Relaxed structures from a DFT study of W at the coincidence interface of Mo(110) with TiN(001)

They can include metastable forms and reference structures, such as a clean host or a free molecule. Learned potentials proposed many of the starting structures, and made any amorphous part.

A periodic cell (Mo69N40Ti40W), relaxed in r2SCAN with the first 32 atoms held:
150
Lattice="8.1857 0 0 1.819 10.29 0 0 0 22.2019" pbc="T T T"
N 4.09 0.006 18.455
N 6.087 2.063 18.514
N 3.911 8.24 18.514
N 8.182 0.006 18.633
Ti 6.169 0.065 18.627
Ti 4.034 2.012 18.583
Ti 6.021 4.099 18.626
Ti 3.978 6.204 18.626
Ti 5.964 8.291 18.583
Ti 3.829 10.238 18.627
N 2.019 2.012 18.674
Ti 8.172 2.114 18.725
N 4.009 4.093 18.707
N 8.087 4.115 18.713
Ti 1.993 4.153 18.685
N 1.911 6.188 18.713
N 5.989 6.21 18.707
Ti 8.005 6.15 18.685
Ti 1.826 8.189 18.725
N 7.979 8.291 18.674
Mo 4.085 3.926 20.912
Mo 5.914 6.377 20.912
Mo 2.296 1.406 21.02
Mo 7.702 8.897 21.02
Mo 7.676 1.219 21.227
Mo 5.025 1.287 21.184
Mo 6.89 3.856 21.203
Mo 3.109 6.447 21.203
Mo 4.973 9.016 21.184
Mo 2.322 9.084 21.227
Mo 1.296 3.853 21.275
Mo 8.702 6.45 21.275
Mo 4.091 0.007 1.071
Mo 3.178 2.604 1.116
Mo 5.882 2.581 1.103
Mo 5 5.15 1.099
Mo 4.118 7.723 1.103
Mo 6.822 7.698 1.116
Mo 1.37 0.047 1.163
Mo 0.459 2.554 1.176
Mo 2.304 5.145 1.154
Mo 7.697 5.159 1.155
Mo 9.542 7.749 1.176
Mo 8.629 10.256 1.162
Mo 2.288 1.288 3.36
Mo 4.995 1.294 3.361
Mo 7.718 1.294 3.378
Mo 1.362 3.861 3.371
Mo 4.099 3.864 3.36
Mo 6.811 3.865 3.364
Mo 3.19 6.436 3.364
Mo 5.903 6.44 3.36
Mo 8.639 6.441 3.37
Mo 2.284 9.009 3.377
Mo 5.006 9.007 3.362
Mo 7.713 9.015 3.36
Mo 1.371 0.009 5.596
Mo 4.092 0.007 5.578
Mo 6.812 0.003 5.597
Mo 0.464 2.573 5.579
Mo 3.189 2.584 5.606
Mo 5.905 2.577 5.582
Mo 2.277 5.153 5.581
Mo 5.001 5.151 5.601
Mo 7.723 5.15 5.584
Mo 4.1 7.722 5.585
Mo 6.814 7.717 5.604
Mo 9.541 7.728 5.579
Mo 2.293 1.294 7.798
Mo 7.736 1.268 7.808
Mo 1.349 3.832 7.807
Mo 4.097 3.894 7.834
Mo 6.895 3.869 7.78
Mo 3.114 6.429 7.778
W 5.906 6.407 7.84
Mo 8.657 6.47 7.809
Mo 2.265 9.034 7.808
Mo 7.707 9.005 7.798
Mo 5.033 1.341 7.858
Mo 4.966 8.964 7.853
Mo 6.399 0.153 9.963
Mo 3.732 2.036 10.032
Mo 8.364 2.441 9.997
Mo 1.642 7.864 9.999
Mo 6.266 8.273 10.032
Mo 3.604 10.153 9.966
Mo 5.73 4.034 10.075
Mo 2.203 4.511 10.09
Mo 7.79 5.797 10.088
Mo 4.268 6.271 10.08
Ti 4.09 0.006 12.052
Ti 8.182 0.007 12.096
Ti 1.996 2.083 12.123
Ti 6.088 2.059 12.122
Ti 3.91 8.246 12.125
Ti 8.003 8.219 12.122
N 2.029 0.004 12.17
N 6.151 0.01 12.169
N 4.028 2.051 12.203
N 8.148 2.076 12.187
Ti 3.993 4.134 12.206
Ti 8.097 4.115 12.193
Ti 1.9 6.189 12.19
Ti 6.005 6.171 12.206
N 1.851 8.229 12.19
N 5.971 8.252 12.204
N 1.959 4.141 12.265
N 6.036 4.098 12.251
N 3.963 6.205 12.255
N 8.039 6.162 12.266
N 4.09 0.007 14.243
Ti 2.037 0.002 14.275
Ti 6.142 0.012 14.275
N 8.182 0.006 14.28
Ti 4.039 2.05 14.295
N 1.995 2.064 14.312
N 6.092 2.06 14.281
Ti 8.142 2.064 14.296
Ti 6.038 4.109 14.343
Ti 3.958 6.195 14.344
Ti 1.855 8.239 14.296
N 3.907 8.243 14.282
N 8.002 8.239 14.312
Ti 5.96 8.254 14.295
Ti 1.959 4.128 14.357
N 3.998 4.122 14.354
N 8.091 4.122 14.351
N 1.907 6.181 14.352
N 6 6.181 14.354
Ti 8.039 6.176 14.358
N 2.04 0.008 16.444
Ti 4.089 0.007 16.44
N 6.14 0.006 16.443
N 4.043 2.061 16.449
N 5.955 8.242 16.449
Ti 8.183 0.007 16.484
Ti 1.987 2.055 16.509
Ti 6.101 2.054 16.457
N 8.14 2.059 16.483
N 1.949 4.12 16.528
Ti 3.992 4.116 16.53
N 6.048 4.123 16.496
Ti 8.099 4.111 16.508
Ti 1.899 6.192 16.511
N 3.95 6.181 16.496
Ti 6.006 6.188 16.531
N 8.049 6.184 16.528
N 1.857 8.244 16.483
Ti 3.896 8.25 16.456
Ti 8.011 8.248 16.509

A periodic cell (Mo69N40Ti40W), relaxed in r2SCAN with the first 32 atoms held:
150
Lattice="8.1857 0 0 1.819 10.29 0 0 0 22.2019" pbc="T T T"
N 4.09 0.006 18.455
N 6.087 2.063 18.514
N 3.911 8.24 18.514
N 8.182 0.006 18.633
Ti 6.169 0.065 18.627
Ti 4.034 2.012 18.583
Ti 6.021 4.099 18.626
Ti 3.978 6.204 18.626
Ti 5.964 8.291 18.583
Ti 3.829 10.238 18.627
N 2.019 2.012 18.674
Ti 8.172 2.114 18.725
N 4.009 4.093 18.707
N 8.087 4.115 18.713
Ti 1.993 4.153 18.685
N 1.911 6.188 18.713
N 5.989 6.21 18.707
Ti 8.005 6.15 18.685
Ti 1.826 8.189 18.725
N 7.979 8.291 18.674
Mo 4.085 3.926 20.912
Mo 5.914 6.377 20.912
Mo 2.296 1.406 21.02
Mo 7.702 8.897 21.02
Mo 7.676 1.219 21.227
Mo 5.025 1.287 21.184
Mo 6.89 3.856 21.203
Mo 3.109 6.447 21.203
Mo 4.973 9.016 21.184
Mo 2.322 9.084 21.227
Mo 1.296 3.853 21.275
Mo 8.702 6.45 21.275
Mo 4.09 0.007 1.07
Mo 3.177 2.605 1.116
Mo 5.88 2.582 1.103
Mo 4.999 5.151 1.099
Mo 4.117 7.723 1.103
Mo 6.82 7.698 1.116
Mo 1.369 0.048 1.164
Mo 0.457 2.554 1.175
Mo 2.302 5.145 1.154
Mo 7.696 5.16 1.155
Mo 9.541 7.75 1.176
Mo 8.627 10.256 1.162
Mo 2.286 1.289 3.359
Mo 4.993 1.296 3.362
Mo 7.716 1.295 3.377
Mo 1.359 3.862 3.37
Mo 4.096 3.865 3.361
Mo 6.808 3.867 3.364
Mo 3.187 6.438 3.362
Mo 5.9 6.441 3.361
Mo 8.636 6.443 3.37
Mo 2.28 9.011 3.376
Mo 5.003 9.009 3.361
Mo 7.711 9.016 3.361
Mo 1.368 0.011 5.595
Mo 4.088 0.007 5.579
Mo 6.808 0.006 5.596
Mo 0.46 2.576 5.579
Mo 3.186 2.584 5.605
Mo 5.902 2.58 5.582
Mo 2.273 5.153 5.579
Mo 4.996 5.154 5.603
Mo 7.719 5.152 5.581
Mo 4.094 7.726 5.579
Mo 6.81 7.72 5.605
Mo 9.537 7.729 5.581
Mo 2.29 1.297 7.798
Mo 7.732 1.274 7.808
Mo 1.344 3.838 7.808
Mo 4.094 3.893 7.832
Mo 6.889 3.877 7.779
W 3.11 6.43 7.783
Mo 5.897 6.411 7.83
Mo 8.646 6.474 7.812
Mo 2.263 9.039 7.807
Mo 7.705 9.011 7.799
Mo 5.03 1.341 7.857
Mo 4.959 8.959 7.858
Mo 6.398 0.156 9.963
Mo 3.736 2.035 10.036
Mo 8.364 2.439 9.998
Mo 1.653 7.85 9.992
Mo 6.276 8.27 10.032
Mo 3.608 10.157 9.966
Mo 5.734 4.018 10.079
Mo 2.206 4.513 10.087
Mo 7.795 5.782 10.092
Mo 4.287 6.269 10.083
Ti 4.093 0.005 12.054
Ti 8.185 0.004 12.094
Ti 1.999 2.082 12.124
Ti 6.091 2.055 12.127
Ti 3.912 8.243 12.121
Ti 8.007 8.218 12.119
N 2.032 0.002 12.169
N 6.154 0.008 12.168
N 4.03 2.049 12.205
N 8.15 2.074 12.188
Ti 3.996 4.132 12.208
Ti 8.101 4.113 12.193
Ti 1.904 6.187 12.19
Ti 6.008 6.167 12.205
N 1.854 8.226 12.186
N 5.975 8.25 12.203
N 1.962 4.14 12.265
N 6.039 4.095 12.254
N 3.966 6.202 12.257
N 8.042 6.16 12.266
N 4.092 0.005 14.243
Ti 2.039 0 14.275
Ti 6.144 0.01 14.275
N 8.184 0.005 14.28
Ti 4.04 2.049 14.296
N 1.997 2.063 14.313
N 6.094 2.059 14.282
Ti 8.144 2.062 14.297
Ti 6.04 4.108 14.344
Ti 3.961 6.193 14.344
Ti 1.858 8.238 14.296
N 3.909 8.242 14.281
N 8.004 8.238 14.311
Ti 5.961 8.252 14.294
Ti 1.961 4.127 14.359
N 4 4.12 14.355
N 8.093 4.121 14.352
N 1.91 6.18 14.352
N 6.002 6.18 14.355
Ti 8.042 6.175 14.358
N 2.041 0.007 16.444
Ti 4.09 0.006 16.439
N 6.141 0.005 16.443
N 4.044 2.061 16.45
N 5.957 8.241 16.449
Ti 8.184 0.006 16.484
Ti 1.988 2.054 16.509
Ti 6.102 2.053 16.457
N 8.141 2.058 16.483
N 1.95 4.119 16.529
Ti 3.993 4.116 16.53
N 6.049 4.122 16.497
Ti 8.101 4.111 16.509
Ti 1.899 6.191 16.511
N 3.951 6.18 16.496
Ti 6.008 6.187 16.532
N 8.05 6.183 16.528
N 1.858 8.244 16.483
Ti 3.897 8.249 16.456
Ti 8.012 8.248 16.509

A periodic cell (Mo69N40Ti40W), relaxed in r2SCAN with the first 32 atoms held:
150
Lattice="8.1857 0 0 1.819 10.29 0 0 0 22.2019" pbc="T T T"
N 4.09 0.006 18.455
N 6.087 2.063 18.514
N 3.911 8.24 18.514
N 8.182 0.006 18.633
Ti 6.169 0.065 18.627
Ti 4.034 2.012 18.583
Ti 6.021 4.099 18.626
Ti 3.978 6.204 18.626
Ti 5.964 8.291 18.583
Ti 3.829 10.238 18.627
N 2.019 2.012 18.674
Ti 8.172 2.114 18.725
N 4.009 4.093 18.707
N 8.087 4.115 18.713
Ti 1.993 4.153 18.685
N 1.911 6.188 18.713
N 5.989 6.21 18.707
Ti 8.005 6.15 18.685
Ti 1.826 8.189 18.725
N 7.979 8.291 18.674
Mo 4.085 3.926 20.912
Mo 5.914 6.377 20.912
Mo 2.296 1.406 21.02
Mo 7.702 8.897 21.02
Mo 7.676 1.219 21.227
Mo 5.025 1.287 21.184
Mo 6.89 3.856 21.203
Mo 3.109 6.447 21.203
Mo 4.973 9.016 21.184
Mo 2.322 9.084 21.227
Mo 1.296 3.853 21.275
Mo 8.702 6.45 21.275
Mo 4.09 0.008 1.07
Mo 3.177 2.606 1.116
Mo 5.88 2.583 1.103
Mo 5 5.152 1.099
Mo 4.117 7.724 1.102
Mo 6.821 7.699 1.116
Mo 1.37 0.048 1.163
Mo 0.458 2.555 1.176
Mo 2.303 5.147 1.154
Mo 7.697 5.16 1.155
Mo 9.541 7.751 1.176
Mo 8.629 10.258 1.162
Mo 2.287 1.291 3.36
Mo 4.994 1.297 3.361
Mo 7.717 1.297 3.376
Mo 1.361 3.864 3.371
Mo 4.097 3.867 3.362
Mo 6.809 3.869 3.364
Mo 3.188 6.439 3.364
Mo 5.901 6.442 3.36
Mo 8.637 6.444 3.371
Mo 2.282 9.012 3.376
Mo 5.004 9.01 3.362
Mo 7.711 9.018 3.358
Mo 1.37 0.013 5.595
Mo 4.091 0.009 5.581
Mo 6.811 0.009 5.592
Mo 0.461 2.578 5.579
Mo 3.186 2.588 5.605
Mo 5.903 2.584 5.582
Mo 2.276 5.157 5.582
Mo 4.999 5.156 5.603
Mo 7.722 5.153 5.582
Mo 4.094 7.727 5.582
Mo 6.811 7.721 5.604
Mo 9.537 7.732 5.581
Mo 2.29 1.302 7.799
Mo 7.732 1.274 7.808
Mo 1.343 3.837 7.807
Mo 4.092 3.9 7.833
Mo 6.889 3.878 7.78
Mo 3.109 6.432 7.781
Mo 5.905 6.415 7.833
Mo 8.651 6.474 7.814
Mo 2.266 9.04 7.806
W 7.708 9.016 7.799
Mo 5.028 1.345 7.851
Mo 4.966 8.97 7.854
Mo 6.394 0.169 9.966
Mo 3.736 2.033 10.039
Mo 8.367 2.44 9.999
Mo 1.636 7.863 9.993
Mo 6.274 8.261 10.029
Mo 3.606 10.155 9.967
Mo 5.727 4.019 10.077
Mo 2.21 4.502 10.09
Mo 7.804 5.77 10.092
Mo 4.268 6.267 10.077
Ti 4.092 0.002 12.053
Ti 8.184 0.003 12.096
Ti 1.998 2.08 12.126
Ti 6.09 2.055 12.128
Ti 3.912 8.243 12.121
Ti 8.004 8.219 12.12
N 2.031 0 12.17
N 6.152 0.007 12.171
N 4.029 2.048 12.207
N 8.15 2.073 12.189
Ti 3.995 4.131 12.209
Ti 8.1 4.111 12.194
Ti 1.901 6.187 12.19
Ti 6.007 6.166 12.204
N 1.853 8.226 12.187
N 5.974 8.248 12.203
N 1.962 4.138 12.268
N 6.038 4.095 12.252
N 3.964 6.202 12.251
N 8.04 6.159 12.264
N 4.091 0.004 14.243
Ti 6.143 0.009 14.276
N 8.184 0.004 14.281
Ti 4.04 2.048 14.297
N 1.997 2.062 14.314
N 6.093 2.058 14.283
Ti 8.144 2.062 14.298
Ti 6.04 4.107 14.344
Ti 3.96 6.193 14.342
Ti 1.857 8.237 14.296
N 3.908 8.241 14.28
N 8.003 8.237 14.311
Ti 5.961 8.251 14.294
Ti 3.857 10.289 14.275
Ti 1.96 4.126 14.359
N 3.999 4.12 14.355
N 8.092 4.12 14.353
N 1.909 6.179 14.351
N 6.001 6.179 14.354
Ti 8.04 6.174 14.357
N 2.04 0.006 16.444
Ti 4.09 0.006 16.44
N 6.14 0.005 16.444
N 5.956 8.241 16.449
Ti 8.183 0.005 16.484
Ti 1.987 2.054 16.509
N 4.043 2.06 16.45
Ti 6.102 2.053 16.457
N 8.141 2.058 16.483
N 1.95 4.119 16.529
Ti 3.993 4.116 16.53
N 6.049 4.122 16.497
Ti 8.1 4.11 16.51
Ti 1.899 6.191 16.51
N 3.951 6.18 16.495
Ti 6.007 6.187 16.53
N 8.049 6.183 16.528
N 1.858 8.243 16.482
Ti 3.897 8.249 16.456
Ti 8.012 8.247 16.509

A periodic cell (Mo69N40Ti40W), relaxed in r2SCAN with the first 32 atoms held:
150
Lattice="8.1857 0 0 1.819 10.29 0 0 0 22.2019" pbc="T T T"
N 4.09 0.006 18.455
N 6.087 2.063 18.514
N 3.911 8.24 18.514
N 8.182 0.006 18.633
Ti 6.169 0.065 18.627
Ti 4.034 2.012 18.583
Ti 6.021 4.099 18.626
Ti 3.978 6.204 18.626
Ti 5.964 8.291 18.583
Ti 3.829 10.238 18.627
N 2.019 2.012 18.674
Ti 8.172 2.114 18.725
N 4.009 4.093 18.707
N 8.087 4.115 18.713
Ti 1.993 4.153 18.685
N 1.911 6.188 18.713
N 5.989 6.21 18.707
Ti 8.005 6.15 18.685
Ti 1.826 8.189 18.725
N 7.979 8.291 18.674
Mo 4.085 3.926 20.912
Mo 5.914 6.377 20.912
Mo 2.296 1.406 21.02
Mo 7.702 8.897 21.02
Mo 7.676 1.219 21.227
Mo 5.025 1.287 21.184
Mo 6.89 3.856 21.203
Mo 3.109 6.447 21.203
Mo 4.973 9.016 21.184
Mo 2.322 9.084 21.227
Mo 1.296 3.853 21.275
Mo 8.702 6.45 21.275
Mo 4.091 0.009 1.07
Mo 3.178 2.606 1.116
Mo 5.881 2.583 1.102
Mo 5 5.152 1.099
Mo 4.118 7.725 1.102
Mo 6.822 7.7 1.117
Mo 1.37 0.049 1.163
Mo 0.459 2.555 1.176
Mo 2.303 5.147 1.155
Mo 7.697 5.161 1.155
Mo 9.542 7.752 1.176
Mo 8.629 10.258 1.162
Mo 2.288 1.292 3.359
Mo 4.995 1.298 3.36
Mo 7.718 1.297 3.376
Mo 1.362 3.865 3.371
Mo 4.099 3.869 3.36
Mo 6.811 3.869 3.363
Mo 3.189 6.44 3.364
Mo 5.902 6.444 3.361
Mo 8.638 6.445 3.372
Mo 2.283 9.013 3.377
Mo 5.005 9.011 3.362
Mo 7.713 9.018 3.359
Mo 1.37 0.013 5.596
Mo 4.091 0.01 5.577
Mo 6.811 0.009 5.596
Mo 0.464 2.58 5.578
Mo 3.188 2.589 5.605
Mo 5.907 2.586 5.579
Mo 2.277 5.159 5.582
Mo 5 5.158 5.601
Mo 7.723 5.155 5.582
Mo 4.097 7.729 5.583
Mo 6.813 7.721 5.606
Mo 9.539 7.733 5.581
Mo 2.295 1.302 7.8
W 5.032 1.344 7.844
Mo 7.738 1.276 7.809
Mo 1.343 3.841 7.806
Mo 4.093 3.901 7.832
Mo 6.888 3.877 7.78
Mo 3.11 6.436 7.781
Mo 5.905 6.415 7.832
Mo 8.655 6.476 7.812
Mo 2.268 9.04 7.808
Mo 7.711 9.013 7.8
Mo 4.971 8.975 7.858
Mo 6.381 0.174 9.961
Mo 3.736 2.024 10.041
Mo 8.365 2.445 10.003
Mo 1.647 7.857 9.995
Mo 6.27 8.26 10.032
Mo 3.608 10.148 9.97
Mo 5.727 4.017 10.077
Mo 2.211 4.502 10.09
Mo 7.8 5.781 10.087
Mo 4.273 6.264 10.077
Ti 4.092 0.002 12.056
Ti 8.183 0.004 12.092
Ti 1.998 2.08 12.125
Ti 6.089 2.055 12.128
Ti 3.911 8.242 12.122
Ti 8.005 8.218 12.12
N 2.03 -0.001 12.171
N 6.152 0.007 12.169
N 4.029 2.048 12.21
N 8.149 2.073 12.189
Ti 3.995 4.13 12.208
Ti 8.1 4.112 12.194
Ti 1.902 6.186 12.189
Ti 6.007 6.165 12.203
N 1.852 8.226 12.187
N 5.973 8.248 12.203
N 1.962 4.139 12.268
N 6.038 4.095 12.252
N 3.965 6.201 12.252
N 8.04 6.159 12.264
N 4.091 0.004 14.244
Ti 6.143 0.009 14.276
N 8.183 0.004 14.279
Ti 4.039 2.047 14.297
N 1.996 2.062 14.314
N 6.093 2.058 14.283
Ti 8.143 2.062 14.297
Ti 6.039 4.107 14.344
Ti 3.96 6.192 14.343
Ti 1.856 8.238 14.295
N 3.908 8.241 14.281
Ti 5.961 8.25 14.294
N 8.003 8.237 14.31
Ti 3.857 10.289 14.275
Ti 1.96 4.126 14.359
N 3.999 4.12 14.355
N 8.092 4.12 14.352
N 1.909 6.179 14.351
N 6.001 6.179 14.353
Ti 8.04 6.174 14.358
N 2.04 0.007 16.444
Ti 4.089 0.006 16.439
N 6.14 0.005 16.444
N 5.956 8.241 16.449
Ti 8.183 0.005 16.485
Ti 1.987 2.054 16.51
N 4.043 2.06 16.451
Ti 6.102 2.053 16.457
N 8.141 2.058 16.483
N 1.95 4.119 16.529
Ti 3.993 4.116 16.53
N 6.049 4.122 16.496
Ti 8.1 4.11 16.509
Ti 1.899 6.191 16.511
N 3.951 6.18 16.496
Ti 6.007 6.187 16.531
N 8.049 6.183 16.528
N 1.858 8.243 16.482
Ti 3.897 8.249 16.456
Ti 8.012 8.247 16.509

A periodic cell (Mo69N40Ti40W), relaxed in r2SCAN with the first 32 atoms held:
150
Lattice="8.1857 0 0 1.819 10.29 0 0 0 22.2019" pbc="T T T"
N 4.09 0.006 18.455
N 6.087 2.063 18.514
N 3.911 8.24 18.514
N 8.182 0.006 18.633
Ti 6.169 0.065 18.627
Ti 4.034 2.012 18.583
Ti 6.021 4.099 18.626
Ti 3.978 6.204 18.626
Ti 5.964 8.291 18.583
Ti 3.829 10.238 18.627
N 2.019 2.012 18.674
Ti 8.172 2.114 18.725
N 4.009 4.093 18.707
N 8.087 4.115 18.713
Ti 1.993 4.153 18.685
N 1.911 6.188 18.713
N 5.989 6.21 18.707
Ti 8.005 6.15 18.685
Ti 1.826 8.189 18.725
N 7.979 8.291 18.674
Mo 4.085 3.926 20.912
Mo 5.914 6.377 20.912
Mo 2.296 1.406 21.02
Mo 7.702 8.897 21.02
Mo 7.676 1.219 21.227
Mo 5.025 1.287 21.184
Mo 6.89 3.856 21.203
Mo 3.109 6.447 21.203
Mo 4.973 9.016 21.184
Mo 2.322 9.084 21.227
Mo 1.296 3.853 21.275
Mo 8.702 6.45 21.275
Mo 4.092 0.008 1.07
Mo 3.179 2.606 1.116
Mo 5.882 2.582 1.103
Mo 5.001 5.152 1.099
Mo 4.119 7.724 1.102
Mo 6.822 7.699 1.116
Mo 1.371 0.049 1.163
Mo 0.459 2.555 1.176
Mo 2.304 5.146 1.155
Mo 7.697 5.16 1.155
Mo 9.542 7.75 1.176
Mo 8.63 10.257 1.162
Mo 2.29 1.291 3.358
Mo 4.997 1.297 3.361
Mo 7.719 1.296 3.377
Mo 1.363 3.863 3.371
Mo 4.1 3.867 3.362
Mo 6.812 3.868 3.364
Mo 3.191 6.439 3.364
Mo 5.903 6.442 3.362
Mo 8.639 6.443 3.37
Mo 2.284 9.011 3.374
Mo 5.006 9.01 3.362
Mo 7.714 9.018 3.359
Mo 1.372 0.013 5.593
Mo 4.094 0.01 5.578
Mo 6.814 0.007 5.596
Mo 0.464 2.579 5.579
Mo 3.19 2.587 5.605
Mo 5.906 2.583 5.583
Mo 2.279 5.156 5.582
Mo 5.003 5.154 5.603
Mo 7.724 5.153 5.582
Mo 4.098 7.728 5.584
Mo 6.814 7.72 5.604
Mo 9.54 7.731 5.577
Mo 2.294 1.296 7.798
Mo 7.736 1.278 7.808
Mo 1.347 3.838 7.808
Mo 4.096 3.893 7.833
Mo 6.894 3.882 7.781
Mo 3.115 6.432 7.78
Mo 5.906 6.412 7.832
Mo 8.657 6.477 7.812
W 2.268 9.037 7.805
Mo 7.711 9.013 7.797
Mo 5.034 1.345 7.856
Mo 4.97 8.967 7.852
Mo 6.404 0.152 9.963
Mo 3.741 2.033 10.036
Mo 8.368 2.443 10.003
Mo 1.646 7.847 10.004
Mo 6.277 8.262 10.032
Mo 3.597 10.155 9.962
Mo 5.728 4.02 10.077
Mo 2.211 4.504 10.091
Mo 7.801 5.78 10.087
Mo 4.275 6.265 10.079
Ti 4.092 0.003 12.052
Ti 8.185 0.003 12.097
Ti 1.999 2.079 12.124
Ti 6.092 2.054 12.125
Ti 3.912 8.242 12.123
Ti 8.005 8.217 12.123
N 2.031 -0.001 12.168
N 6.154 0.007 12.168
N 4.031 2.047 12.205
N 8.15 2.073 12.189
Ti 3.996 4.13 12.207
Ti 8.1 4.112 12.194
Ti 1.903 6.185 12.194
Ti 6.009 6.166 12.205
N 1.854 8.225 12.191
N 5.974 8.248 12.202
N 1.963 4.138 12.267
N 6.039 4.095 12.252
N 3.966 6.201 12.253
N 8.042 6.159 12.266
N 4.092 0.004 14.242
Ti 2.039 -0.001 14.275
Ti 6.144 0.009 14.275
N 8.184 0.004 14.281
Ti 4.04 2.047 14.295
N 1.997 2.061 14.313
N 6.094 2.058 14.282
Ti 8.144 2.062 14.297
Ti 6.04 4.107 14.344
Ti 3.961 6.192 14.344
Ti 1.858 8.237 14.297
N 3.909 8.241 14.282
N 8.004 8.237 14.312
Ti 5.961 8.251 14.294
Ti 1.961 4.125 14.359
N 4 4.119 14.355
N 8.093 4.119 14.353
N 1.909 6.179 14.353
N 6.002 6.179 14.354
Ti 8.041 6.174 14.359
N 2.041 0.006 16.444
Ti 4.09 0.006 16.44
N 6.141 0.005 16.443
N 4.043 2.06 16.45
N 5.957 8.241 16.449
Ti 8.183 0.005 16.484
Ti 1.988 2.054 16.509
Ti 6.102 2.053 16.457
N 8.141 2.058 16.483
N 1.95 4.118 16.529
Ti 3.993 4.115 16.53
N 6.049 4.122 16.496
Ti 8.101 4.11 16.509
Ti 1.899 6.191 16.511
N 3.951 6.179 16.496
Ti 6.007 6.186 16.531
N 8.05 6.183 16.528
N 1.858 8.243 16.483
Ti 3.897 8.249 16.456
Ti 8.012 8.247 16.509

A periodic cell (Mo69N40Ti40W), relaxed in r2SCAN with the first 32 atoms held:
150
Lattice="8.1857 0 0 1.819 10.29 0 0 0 22.2019" pbc="T T T"
N 4.09 0.006 18.455
N 6.087 2.063 18.514
N 3.911 8.24 18.514
N 8.182 0.006 18.633
Ti 6.169 0.065 18.627
Ti 4.034 2.012 18.583
Ti 6.021 4.099 18.626
Ti 3.978 6.204 18.626
Ti 5.964 8.291 18.583
Ti 3.829 10.238 18.627
N 2.019 2.012 18.674
Ti 8.172 2.114 18.725
N 4.009 4.093 18.707
N 8.087 4.115 18.713
Ti 1.993 4.153 18.685
N 1.911 6.188 18.713
N 5.989 6.21 18.707
Ti 8.005 6.15 18.685
Ti 1.826 8.189 18.725
N 7.979 8.291 18.674
Mo 4.085 3.926 20.912
Mo 5.914 6.377 20.912
Mo 2.296 1.406 21.02
Mo 7.702 8.897 21.02
Mo 7.676 1.219 21.227
Mo 5.025 1.287 21.184
Mo 6.89 3.856 21.203
Mo 3.109 6.447 21.203
Mo 4.973 9.016 21.184
Mo 2.322 9.084 21.227
Mo 1.296 3.853 21.275
Mo 8.702 6.45 21.275
Mo 4.091 0.008 1.07
Mo 3.178 2.606 1.116
Mo 5.882 2.582 1.102
Mo 5.001 5.152 1.099
Mo 4.119 7.724 1.102
Mo 6.822 7.699 1.116
Mo 1.37 0.049 1.163
Mo 0.459 2.555 1.176
Mo 2.304 5.146 1.154
Mo 7.697 5.16 1.154
Mo 9.542 7.751 1.175
Mo 8.629 10.258 1.162
Mo 2.288 1.29 3.36
Mo 4.995 1.297 3.362
Mo 7.719 1.296 3.377
Mo 1.363 3.863 3.37
Mo 4.099 3.866 3.361
Mo 6.811 3.867 3.362
Mo 3.19 6.439 3.363
Mo 5.903 6.442 3.36
Mo 8.639 6.443 3.368
Mo 2.284 9.012 3.375
Mo 5.006 9.01 3.361
Mo 7.713 9.018 3.359
Mo 1.371 0.011 5.596
Mo 4.092 0.01 5.578
Mo 6.812 0.008 5.596
Mo 0.463 2.576 5.578
Mo 3.188 2.586 5.605
Mo 5.905 2.582 5.583
Mo 2.279 5.157 5.582
Mo 5.002 5.153 5.6
Mo 7.725 5.153 5.579
Mo 4.099 7.728 5.58
Mo 6.814 7.72 5.605
Mo 9.541 7.732 5.577
Mo 2.293 1.297 7.798
Mo 7.735 1.273 7.81
Mo 1.346 3.839 7.808
Mo 4.095 3.896 7.832
Mo 6.893 3.881 7.781
Mo 3.119 6.431 7.777
Mo 5.909 6.413 7.828
W 8.657 6.473 7.806
Mo 2.267 9.035 7.809
Mo 7.709 9.012 7.796
Mo 5.033 1.345 7.856
Mo 4.967 8.967 7.855
Mo 6.398 0.154 9.965
Mo 3.735 2.034 10.037
Mo 8.362 2.443 9.999
Mo 1.635 7.857 9.99
Mo 6.264 8.271 10.036
Mo 3.608 10.153 9.965
Mo 5.725 4.021 10.076
Mo 2.213 4.508 10.09
Mo 7.78 5.782 10.097
Mo 4.276 6.269 10.079
Ti 4.09 0.005 12.054
Ti 8.183 0.004 12.094
Ti 1.996 2.081 12.124
Ti 6.089 2.056 12.126
Ti 3.909 8.244 12.121
Ti 8.002 8.218 12.122
N 2.029 0.002 12.17
N 6.151 0.008 12.169
N 4.028 2.049 12.206
N 8.148 2.073 12.188
Ti 3.994 4.132 12.207
Ti 8.099 4.112 12.194
Ti 1.899 6.187 12.19
Ti 6.005 6.168 12.208
N 1.85 8.226 12.187
N 5.971 8.25 12.205
N 1.96 4.14 12.266
N 6.036 4.096 12.253
N 3.962 6.203 12.252
N 8.039 6.16 12.27
N 4.09 0.005 14.244
Ti 2.037 0 14.275
Ti 6.143 0.01 14.275
N 8.182 0.005 14.28
Ti 4.039 2.048 14.296
N 1.996 2.062 14.313
N 6.092 2.059 14.282
Ti 8.142 2.062 14.296
Ti 6.038 4.107 14.344
Ti 3.959 6.193 14.344
Ti 1.856 8.238 14.297
N 3.907 8.242 14.281
N 8.002 8.238 14.312
Ti 5.959 8.252 14.295
Ti 1.959 4.127 14.358
N 3.998 4.12 14.355
N 8.091 4.12 14.353
N 1.908 6.18 14.352
N 6 6.18 14.355
Ti 8.039 6.175 14.359
N 2.04 0.007 16.444
Ti 4.089 0.006 16.44
N 6.14 0.005 16.443
N 5.955 8.241 16.449
Ti 8.183 0.006 16.484
Ti 1.987 2.054 16.509
N 4.043 2.061 16.45
Ti 6.101 2.053 16.457
N 8.14 2.058 16.483
N 1.95 4.119 16.529
Ti 3.992 4.116 16.531
N 6.048 4.122 16.497
Ti 8.1 4.111 16.51
Ti 1.899 6.191 16.51
N 3.95 6.18 16.496
Ti 6.006 6.187 16.532
N 8.049 6.183 16.529
N 1.857 8.244 16.483
Ti 3.897 8.249 16.456
Ti 8.011 8.248 16.509
